Relaxed crystal structures

CaYTe2 (R-3m), relaxed in r2SCAN+rVV10:
{"group": "R-3m", "cell": {"a": 4.37, "c": 21.826}, "sites": [["Ca", "3a", 0, 0, 0], ["Y", "3b", 0, 0, 0.5], ["Te", "6c", 0, 0, 0.2488]]}

CaYTe2 (P4/mmm), relaxed in r2SCAN+rVV10:
{"group": "P4/mmm", "cell": {"a": 4.392, "c": 6.217}, "sites": [["Y", "1a", 0, 0, 0], ["Ca", "1d", 0.5, 0.5, 0.5], ["Te", "1c", 0.5, 0.5, 0], ["Te", "1b", 0, 0, 0.5]]}

YScTe2 (P-3m1), relaxed in r2SCAN+rVV10:
{"group": "P-3m1", "cell": {"a": 4.188, "c": 7.193}, "sites": [["Sc", "1a", 0, 0, 0], ["Y", "1b", 0, 0, 0.5], ["Te", "2d", "1/3", "2/3", 0.2353]]}

ZrNbTe2 (P-6m2), relaxed in r2SCAN+rVV10:
{"group": "P-6m2", "cell": {"a": 3.725, "c": 7.549}, "sites": [["Nb", "1a", 0, 0, 0], ["Zr", "1b", 0, 0, 0.5], ["Te", "2h", "1/3", "2/3", 0.2422]]}

ScZrTe2 (P-6m2), relaxed in PBEsol:
{"group": "P-6m2", "cell": {"a": 3.788, "c": 7.655}, "sites": [["Sc", "1a", 0, 0, 0], ["Zr", "1b", 0, 0, 0.5], ["Te", "2h", "1/3", "2/3", 0.2515]]}

InRhTe2 (P-3m1), relaxed in r2SCAN+rVV10:
{"group": "P-3m1", "cell": {"a": 4.021, "c": 7.382}, "sites": [["In", "1a", 0, 0, 0], ["Rh", "1b", 0, 0, 0.5], ["Te", "2d", "1/3", "2/3", 0.318]]}

CaLuTe2 (R-3m), relaxed in r2SCAN+rVV10:
{"group": "R-3m", "cell": {"a": 4.318, "c": 21.525}, "sites": [["Ca", "3a", 0, 0, 0], ["Lu", "3b", 0, 0, 0.5], ["Te", "6c", 0, 0, 0.2463]]}
